Relaxed structures from a DFT study of C on N's site next to a vacancy of O in Si2N2O (Cmc21)

They can include metastable forms, forms that only their symmetry keeps from distorting, and reference structures, such as a clean host or a free molecule. Many lattices were held, and may come from another functional. Learned potentials proposed many of the starting structures, and made any amorphous part.

A supercell with the defect (1 C, 31 N, 15 O and 32 Si atoms, net moment 1 μB), relaxed in r2SCAN:
79
Lattice="8.8847 5.501 0 4.4423 -8.2515 4.8559 4.4423 2.7505 -9.7118" pbc="T T T"
Si 7.26 -0.835 -7.266
Si 6.01 1.948 -7.302
Si 11.761 1.894 -7.292
Si 10.491 4.657 -7.27
O 4.449 1.603 -7.015
O 8.913 4.326 -7.022
N 6.967 0.723 -6.577
N 15.139 3.434 -6.563
N 10.799 0.68 -6.532
N 11.467 3.426 -6.535
N 6.382 3.453 -6.539
N 10.858 6.174 -6.533
Si 5.688 -1.977 -4.903
Si 11.764 -1.918 -4.857
Si 10.468 0.839 -4.853
Si 7.308 0.868 -4.894
Si 16.17 0.851 -4.86
Si 11.98 3.549 -4.872
Si 5.996 3.604 -4.866
Si 10.53 6.301 -4.855
O 8.86 -4.289 -4.611
O 13.341 -1.59 -4.629
O 8.889 1.155 -4.599
N 11.398 -3.435 -4.107
C 6.74 -0.684 -4.118
N 10.828 -0.681 -4.104
N 15.848 -0.679 -4.107
N 15.146 2.037 -4.12
N 6.378 2.095 -4.11
N 11.448 2.06 -4.107
N 11.031 4.815 -4.102
Si 10.52 4.671 -2.454
Si 5.983 -3.595 -2.42
Si 11.783 -3.578 -2.434
Si 7.273 -0.857 -2.393
Si 10.441 -0.84 -2.435
Si 16.207 -0.823 -2.432
Si 6.035 1.93 -2.427
Si 11.749 1.906 -2.416
O 8.933 4.353 -2.278
O 8.864 -1.195 -2.215
O 4.457 1.621 -2.172
O 13.308 1.56 -2.121
N 6.94 -4.818 -1.678
N 11.415 -2.059 -1.686
N 1.95 0.688 -1.682
N 6.936 0.675 -1.656
N 10.787 0.681 -1.684
N 6.432 3.433 -1.67
N 11.4 3.424 -1.668
N 6.35 -2.097 -1.635
Si 7.299 -4.661 0.002
Si 2.847 -1.922 0.013
Si 5.974 -1.939 0.029
Si 11.796 -1.934 -0.012
Si 1.548 0.848 -0.013
Si 7.304 0.815 0.013
Si 10.452 0.818 -0.001
Si 6.034 3.578 0
O 8.868 -4.303 0.236
O 13.384 -1.692 0.261
O 4.412 -1.579 0.286
O 8.879 1.115 0.269
N 11.38 -3.427 0.747
N 1.897 -0.672 0.73
N 10.867 -0.69 0.737
N 6.966 -6.178 0.753
N 6.336 -3.454 0.773
N 6.921 -0.698 0.758
N 6.392 2.067 0.763
N 11.365 2.065 0.758
Si 7.324 -6.317 2.43
Si 5.965 -3.594 2.448
Si 11.789 -3.575 2.412
Si 10.447 -0.853 2.397
O 8.884 -1.247 2.636
O 4.391 -3.941 2.717
N 6.927 -4.817 3.188
N 11.406 -2.063 3.169

A supercell with the defect (1 C, 31 N, 15 O and 32 Si atoms, net moment 1 μB), relaxed in HSE06:
79
Lattice="8.8847 5.501 0 4.4423 -8.2515 4.8559 4.4423 2.7505 -9.7118" pbc="T T T"
Si 7.255 -0.835 -7.265
Si 11.756 1.896 -7.29
Si 6.015 1.951 -7.301
Si 10.496 4.66 -7.269
O 4.45 1.625 -7.029
O 8.915 4.347 -7.035
N 6.954 0.718 -6.572
N 15.142 3.431 -6.558
N 10.807 0.676 -6.527
N 6.398 3.449 -6.533
N 11.459 3.424 -6.53
N 10.873 6.171 -6.528
Si 5.684 -1.982 -4.903
Si 11.763 -1.92 -4.855
Si 10.469 0.837 -4.851
Si 16.167 0.85 -4.858
Si 7.306 0.866 -4.893
Si 11.978 3.547 -4.871
Si 6.001 3.602 -4.864
Si 10.533 6.299 -4.853
O 8.861 -4.308 -4.621
O 13.342 -1.61 -4.641
O 8.888 1.134 -4.607
N 11.387 -3.43 -4.101
C 6.726 -0.683 -4.114
N 10.842 -0.677 -4.099
N 15.836 -0.675 -4.102
N 15.154 2.041 -4.117
N 6.39 2.098 -4.106
N 11.438 2.065 -4.104
N 11.044 4.819 -4.097
Si 10.522 4.675 -2.454
Si 5.985 -3.593 -2.419
Si 11.782 -3.575 -2.433
Si 7.271 -0.855 -2.39
Si 10.443 -0.839 -2.434
Si 16.206 -0.82 -2.431
Si 6.038 1.933 -2.426
Si 11.745 1.909 -2.416
O 8.933 4.374 -2.289
O 8.864 -1.177 -2.229
O 4.458 1.641 -2.184
O 13.307 1.582 -2.134
N 6.928 -4.821 -1.673
N 11.403 -2.062 -1.681
N 1.963 0.685 -1.677
N 6.923 0.671 -1.652
N 10.799 0.677 -1.679
N 6.445 3.43 -1.665
N 11.386 3.42 -1.663
N 6.363 -2.102 -1.63
Si 7.299 -4.663 0.003
Si 2.844 -1.926 0.014
Si 5.977 -1.943 0.03
Si 11.795 -1.935 -0.01
Si 1.551 0.847 -0.011
Si 7.3 0.812 0.015
Si 10.453 0.815 0.001
Si 6.037 3.576 0.001
O 8.871 -4.323 0.223
O 13.385 -1.708 0.248
O 4.412 -1.604 0.275
O 8.878 1.094 0.258
N 1.912 -0.667 0.735
N 10.878 -0.687 0.742
N 6.955 -6.174 0.758
N 6.35 -3.451 0.779
N 11.371 -3.423 0.753
N 6.907 -0.694 0.764
N 6.406 2.072 0.767
N 11.35 2.068 0.763
Si 7.323 -6.315 2.432
Si 5.965 -3.593 2.45
Si 11.788 -3.572 2.414
Si 10.447 -0.852 2.398
O 8.882 -1.233 2.626
O 4.389 -3.927 2.702
N 6.915 -4.821 3.193
N 11.394 -2.066 3.175

A supercell with the defect (1 C, 31 N, 15 O and 32 Si atoms, net moment 1 μB), relaxed in PBEsol:
79
Lattice="8.8847 5.501 0 4.4423 -8.2515 4.8559 4.4423 2.7505 -9.7118" pbc="T T T"
Si 7.263 -0.84 -7.266
Si 6.005 1.943 -7.305
Si 11.766 1.889 -7.294
Si 10.487 4.651 -7.271
O 4.45 1.567 -6.991
O 8.912 4.293 -7
N 6.986 0.729 -6.588
N 15.12 3.438 -6.572
N 10.78 0.685 -6.539
N 11.484 3.429 -6.543
N 6.363 3.458 -6.548
N 10.84 6.178 -6.542
Si 5.675 -1.971 -4.906
Si 11.77 -1.911 -4.859
Si 10.461 0.846 -4.854
Si 7.307 0.868 -4.895
Si 16.175 0.861 -4.861
Si 5.988 3.612 -4.87
Si 11.995 3.552 -4.876
Si 10.531 6.305 -4.857
O 8.861 -4.25 -4.591
O 13.343 -1.554 -4.61
O 8.884 1.179 -4.573
N 11.416 -3.437 -4.115
C 6.73 -0.684 -4.128
N 10.814 -0.682 -4.112
N 15.868 -0.679 -4.115
N 15.128 2.036 -4.128
N 6.361 2.094 -4.118
N 11.461 2.059 -4.114
N 11.037 4.816 -4.109
Si 10.523 4.666 -2.459
Si 5.975 -3.602 -2.424
Si 11.787 -3.582 -2.436
Si 7.269 -0.864 -2.404
Si 10.432 -0.846 -2.439
Si 16.213 -0.827 -2.434
Si 6.033 1.924 -2.429
Si 11.752 1.898 -2.419
O 8.938 4.317 -2.272
O 8.858 -1.234 -2.209
O 4.459 1.589 -2.15
O 13.305 1.515 -2.103
N 6.957 -4.813 -1.686
N 11.429 -2.054 -1.694
N 1.934 0.691 -1.691
N 6.955 0.676 -1.665
N 10.764 0.684 -1.692
N 6.421 3.435 -1.677
N 11.423 3.426 -1.675
N 6.324 -2.094 -1.644
Si 7.302 -4.652 -0.001
Si 2.852 -1.916 0.013
Si 5.966 -1.932 0.027
Si 11.802 -1.929 -0.014
Si 7.309 0.819 0.011
Si 10.448 0.824 -0.002
Si 1.542 0.857 -0.016
Si 6.032 3.584 -0.002
O 8.866 -4.263 0.256
O 13.388 -1.669 0.286
O 4.411 -1.539 0.312
O 8.88 1.151 0.295
N 6.985 -6.177 0.744
N 11.394 -3.43 0.74
N 1.876 -0.674 0.72
N 6.939 -0.702 0.75
N 10.853 -0.692 0.729
N 6.314 -3.456 0.766
N 6.375 2.065 0.755
N 11.384 2.062 0.752
Si 7.329 -6.321 2.428
Si 5.957 -3.598 2.448
Si 11.797 -3.58 2.409
Si 10.444 -0.858 2.395
O 4.389 -3.976 2.739
O 8.885 -1.282 2.661
N 6.943 -4.812 3.18
N 11.426 -2.059 3.162

A supercell with the defect (1 C, 31 N, 15 O and 32 Si atoms, net moment 1 μB), relaxed in RPBE:
79
Lattice="8.8847 5.501 0 4.4423 -8.2515 4.8559 4.4423 2.7505 -9.7118" pbc="T T T"
Si 7.269 -0.849 -7.265
Si 5.998 1.934 -7.306
Si 11.773 1.88 -7.295
Si 10.48 4.643 -7.271
O 4.45 1.515 -6.974
O 8.911 4.246 -6.979
N 7.01 0.733 -6.596
N 11.506 3.432 -6.553
N 15.099 3.441 -6.579
N 6.336 3.463 -6.557
N 10.815 6.183 -6.551
N 10.756 0.691 -6.547
Si 5.663 -1.966 -4.907
Si 11.777 -1.902 -4.859
Si 7.308 0.879 -4.896
Si 10.453 0.854 -4.855
Si 16.184 0.87 -4.862
Si 5.981 3.623 -4.871
Si 12.005 3.556 -4.878
Si 10.53 6.315 -4.858
O 8.863 -4.199 -4.577
O 13.344 -1.5 -4.594
O 8.881 1.227 -4.557
N 11.443 -3.442 -4.124
C 6.738 -0.683 -4.133
N 10.787 -0.687 -4.121
N 15.896 -0.683 -4.123
N 15.109 2.03 -4.134
N 6.332 2.092 -4.127
N 11.48 2.054 -4.12
N 11.031 4.817 -4.116
Si 10.524 4.658 -2.461
Si 5.966 -3.614 -2.425
Si 11.792 -3.591 -2.437
Si 7.27 -0.874 -2.404
Si 10.423 -0.855 -2.44
Si 16.22 -0.835 -2.434
Si 6.028 1.916 -2.429
Si 11.758 1.886 -2.419
O 8.943 4.267 -2.26
O 8.854 -1.285 -2.197
O 4.459 1.538 -2.132
O 13.305 1.456 -2.09
N 6.984 -4.807 -1.694
N 6.292 -2.09 -1.654
N 11.452 -2.049 -1.703
N 1.912 0.696 -1.7
N 6.98 0.68 -1.675
N 10.736 0.688 -1.7
N 6.399 3.441 -1.685
N 11.454 3.429 -1.682
Si 7.309 -4.639 -0.001
Si 2.859 -1.907 0.014
Si 5.958 -1.922 0.027
Si 11.809 -1.919 -0.016
Si 7.314 0.829 0.01
Si 10.44 0.834 -0.002
Si 1.538 0.865 -0.017
Si 6.027 3.595 -0.002
O 8.866 -4.206 0.272
O 13.39 -1.619 0.304
O 4.41 -1.486 0.331
O 8.878 1.206 0.31
N 7.014 -6.178 0.736
N 11.42 -3.434 0.73
N 1.849 -0.679 0.712
N 6.966 -0.707 0.739
N 10.828 -0.696 0.72
N 6.347 2.06 0.747
N 11.41 2.057 0.744
N 6.287 -3.46 0.757
Si 7.337 -6.328 2.427
Si 5.952 -3.606 2.448
Si 11.806 -3.588 2.407
Si 10.439 -0.867 2.395
O 8.886 -1.329 2.673
O 4.389 -4.022 2.76
N 6.969 -4.806 3.171
N 11.452 -2.054 3.154
